Relaxed structures: Fm-3m RbCl(110) on P63/mmc MoTe2(0001)

4 cells of RbCl(110) on 11 of MoTe2(0001), with [1-10] along [5-4-10]; the film is strained by +2.5% and −3.8% in the plane and −0.3% along its normal. The learned potential PET-MAD placed the film on the substrate, for up to three pairs of terminations. DFT then relaxed up to 6 Å on each side of the interface, with the rest of the substrate held and the rest of the film rigid, and the same atoms of each slab alone.

The interface (32 Cl, 44 Mo, 32 Rb and 88 Te atoms), relaxed in r2SCAN+rVV10:
196
Lattice="-1.7729 9.2123 0 -12.4104 -3.0708 0 0 0 57.6" pbc="T T F"
Te -10.642 -2.047 6.659
Te -12.415 1.024 6.659
Te -8.87 1.024 6.659
Te -5.324 1.024 6.659
Te -1.778 1.024 6.659
Te -10.642 4.094 6.659
Te -7.097 4.094 6.659
Te -3.551 4.094 6.659
Te -8.87 7.165 6.659
Te -5.324 7.165 6.659
Te -1.778 7.165 6.659
Mo -12.417 -1.023 8.449
Mo -8.872 -1.023 8.449
Mo -5.326 -1.023 8.449
Mo -10.644 2.048 8.449
Mo -7.099 2.048 8.449
Mo -3.553 2.048 8.449
Mo -12.417 5.119 8.449
Mo -8.872 5.119 8.449
Mo -5.326 5.119 8.449
Mo -1.78 5.119 8.449
Mo -3.553 8.19 8.449
Te -10.643 -2.047 10.243
Te -12.416 1.024 10.243
Te -8.87 1.023 10.243
Te -5.325 1.024 10.243
Te -1.779 1.024 10.243
Te -10.643 4.094 10.243
Te -7.098 4.094 10.243
Te -3.552 4.094 10.243
Te -8.87 7.165 10.243
Te -5.325 7.165 10.243
Te -1.779 7.165 10.243
Te -12.41 -1.024 13.72
Te -8.865 -1.024 13.72
Te -5.319 -1.024 13.72
Te -10.637 2.047 13.72
Te -7.092 2.047 13.72
Te -3.546 2.047 13.72
Te -12.41 5.118 13.72
Te -8.865 5.118 13.72
Te -5.319 5.118 13.72
Te -1.773 5.118 13.72
Te -3.546 8.189 13.72
Mo -10.637 -2.047 15.516
Mo -12.41 1.024 15.516
Mo -8.865 1.024 15.516
Mo -5.319 1.024 15.516
Mo -1.773 1.024 15.516
Mo -10.637 4.094 15.516
Mo -7.092 4.094 15.516
Mo -3.546 4.094 15.516
Mo -8.865 7.165 15.516
Mo -5.319 7.165 15.516
Mo -1.773 7.165 15.516
Te -12.41 -1.024 17.311
Te -8.865 -1.024 17.311
Te -5.319 -1.024 17.311
Te -10.637 2.047 17.311
Te -7.092 2.047 17.311
Te -3.546 2.047 17.311
Te -12.41 5.118 17.311
Te -8.865 5.118 17.311
Te -5.319 5.118 17.311
Te -1.773 5.118 17.311
Te -3.546 8.189 17.311
Te -10.637 -2.047 20.84
Te -12.41 1.024 20.84
Te -8.865 1.024 20.84
Te -5.319 1.024 20.84
Te -1.773 1.024 20.84
Te -10.637 4.094 20.84
Te -7.092 4.094 20.84
Te -3.546 4.094 20.84
Te -8.865 7.165 20.84
Te -5.319 7.165 20.84
Te -1.773 7.165 20.84
Mo -12.41 -1.024 22.635
Mo -8.865 -1.024 22.635
Mo -5.319 -1.024 22.635
Mo -10.637 2.047 22.635
Mo -7.092 2.047 22.635
Mo -3.546 2.047 22.635
Mo -12.41 5.118 22.635
Mo -8.865 5.118 22.635
Mo -5.319 5.118 22.635
Mo -1.773 5.118 22.635
Mo -3.546 8.189 22.635
Te -10.637 -2.047 24.431
Te -12.41 1.024 24.431
Te -8.865 1.024 24.431
Te -5.319 1.024 24.431
Te -1.773 1.024 24.431
Te -10.637 4.094 24.431
Te -7.092 4.094 24.431
Te -3.546 4.094 24.431
Te -8.865 7.165 24.431
Te -5.319 7.165 24.431
Te -1.773 7.165 24.431
Te -12.406 -1.031 27.911
Te -8.86 -1.03 27.917
Te -5.305 -1.029 27.907
Te -10.626 2.042 27.918
Te -7.077 2.035 27.92
Te -3.544 2.03 27.915
Te -12.401 5.107 27.914
Te -8.852 5.1 27.922
Te -5.311 5.109 27.907
Te -1.751 5.114 27.917
Te -3.53 8.176 27.923
Mo -10.642 -2.063 29.706
Mo -12.392 1.012 29.713
Mo -8.854 1.025 29.709
Mo -5.316 1.005 29.721
Mo -1.768 1.017 29.704
Mo -10.64 4.086 29.715
Mo -7.068 4.077 29.715
Mo -3.535 4.087 29.691
Mo -8.844 7.16 29.695
Mo -5.317 7.154 29.704
Mo -1.751 7.159 29.72
Te -12.407 -1.035 31.499
Te -8.859 -1.04 31.472
Te -5.311 -1.044 31.512
Te -10.623 2.039 31.516
Te -7.081 2.035 31.521
Te -3.543 2.048 31.495
Te -12.4 5.122 31.523
Te -8.847 5.117 31.48
Te -5.294 5.11 31.494
Te -1.759 5.099 31.492
Te -3.54 8.177 31.498
Cl -11.227 -1.18 34.939
Cl -5.066 0.435 34.909
Rb -1.955 1.145 34.901
Cl -12.503 3.371 34.873
Rb -3.212 5.729 34.934
Rb -8.155 -0.36 35.016
Rb -9.404 4.143 35
Cl -6.338 4.959 34.962
Rb -11.886 1.115 37.115
Rb -5.672 2.678 37.134
Cl -2.572 3.431 37.101
Rb -12.768 5.71 37.138
Rb -6.57 7.295 37.145
Cl -3.465 8.047 37.138
Cl -8.782 1.897 37.173
Cl -9.669 6.498 37.169
Cl -11.44 -1.173 39.469
Rb -8.337 -0.405 39.469
Cl -5.235 0.362 39.469
Rb -2.132 1.13 39.469
Cl -12.326 3.433 39.469
Rb -9.224 4.201 39.469
Cl -6.121 4.968 39.469
Rb -3.018 5.736 39.469
Rb -11.883 1.13 41.78
Cl -8.78 1.898 41.78
Rb -5.678 2.665 41.78
Cl -2.575 3.433 41.78
Rb -12.769 5.736 41.78
Cl -9.667 6.504 41.78
Rb -6.564 7.272 41.78
Cl -3.462 8.039 41.78
Cl -11.44 -1.173 44.09
Rb -8.337 -0.405 44.09
Cl -5.235 0.362 44.09
Rb -2.132 1.13 44.09
Cl -12.326 3.433 44.09
Rb -9.224 4.201 44.09
Cl -6.121 4.968 44.09
Rb -3.018 5.736 44.09
Rb -11.883 1.13 46.4
Cl -8.78 1.898 46.4
Rb -5.678 2.665 46.4
Cl -2.575 3.433 46.4
Rb -12.769 5.736 46.4
Cl -9.667 6.504 46.4
Rb -6.564 7.272 46.4
Cl -3.462 8.039 46.4
Rb -8.33 -0.404 48.732
Rb -2.125 1.132 48.732
Rb -9.217 4.203 48.732
Rb -3.011 5.738 48.732
Cl -11.433 -1.171 48.765
Cl -5.227 0.365 48.765
Cl -12.319 3.436 48.765
Cl -6.114 4.971 48.765
Rb -11.884 1.129 50.949
Rb -5.678 2.664 50.949
Rb -12.77 5.735 50.949
Rb -6.565 7.27 50.949
Cl -8.779 1.897 50.953
Cl -2.574 3.432 50.953
Cl -9.666 6.503 50.953
Cl -3.461 8.038 50.953

The strained slab of Fm-3m RbCl(110) alone (32 Cl and 32 Rb atoms), relaxed in r2SCAN+rVV10:
64
Lattice="-1.7729 9.2123 0 -12.4104 -3.0708 0 0 0 30.24" pbc="T T F"
Cl -11.427 -1.178 7.095
Rb -8.33 -0.4 7.124
Cl -5.225 0.356 7.095
Rb -2.125 1.138 7.125
Cl -12.327 3.425 7.099
Rb -9.23 4.203 7.127
Cl -6.124 4.962 7.096
Rb -3.028 5.743 7.127
Rb -11.878 1.127 9.318
Cl -8.779 1.903 9.312
Rb -5.674 2.66 9.314
Cl -2.574 3.438 9.313
Rb -12.763 5.734 9.312
Cl -9.663 6.511 9.31
Rb -6.556 7.269 9.317
Cl -3.456 8.046 9.309
Cl -11.439 -1.171 11.661
Rb -8.337 -0.404 11.661
Cl -5.234 0.364 11.661
Rb -2.132 1.132 11.661
Cl -12.326 3.435 11.661
Rb -9.223 4.202 11.661
Cl -6.121 4.97 11.661
Rb -3.018 5.738 11.661
Rb -11.883 1.132 13.972
Cl -8.78 1.899 13.972
Rb -5.677 2.667 13.972
Cl -2.575 3.435 13.972
Rb -12.769 5.738 13.972
Cl -9.666 6.505 13.972
Rb -6.564 7.273 13.972
Cl -3.461 8.041 13.972
Cl -11.439 -1.171 16.282
Rb -8.337 -0.404 16.282
Cl -5.234 0.364 16.282
Rb -2.132 1.132 16.282
Cl -12.326 3.435 16.282
Rb -9.223 4.202 16.282
Cl -6.121 4.97 16.282
Rb -3.018 5.738 16.282
Rb -11.883 1.132 18.593
Cl -8.78 1.899 18.593
Rb -5.677 2.667 18.593
Cl -2.575 3.435 18.593
Rb -12.769 5.738 18.593
Cl -9.666 6.505 18.593
Rb -6.564 7.273 18.593
Cl -3.461 8.041 18.593
Rb -8.33 -0.402 20.924
Rb -2.125 1.133 20.924
Rb -9.216 4.204 20.924
Rb -3.011 5.74 20.924
Cl -11.432 -1.169 20.957
Cl -5.227 0.366 20.957
Cl -12.319 3.437 20.957
Cl -6.113 4.973 20.957
Rb -11.883 1.13 23.141
Cl -8.779 1.898 23.145
Rb -5.678 2.666 23.141
Cl -2.574 3.433 23.145
Rb -12.77 5.736 23.141
Cl -9.665 6.504 23.145
Rb -6.564 7.272 23.141
Cl -3.46 8.04 23.145
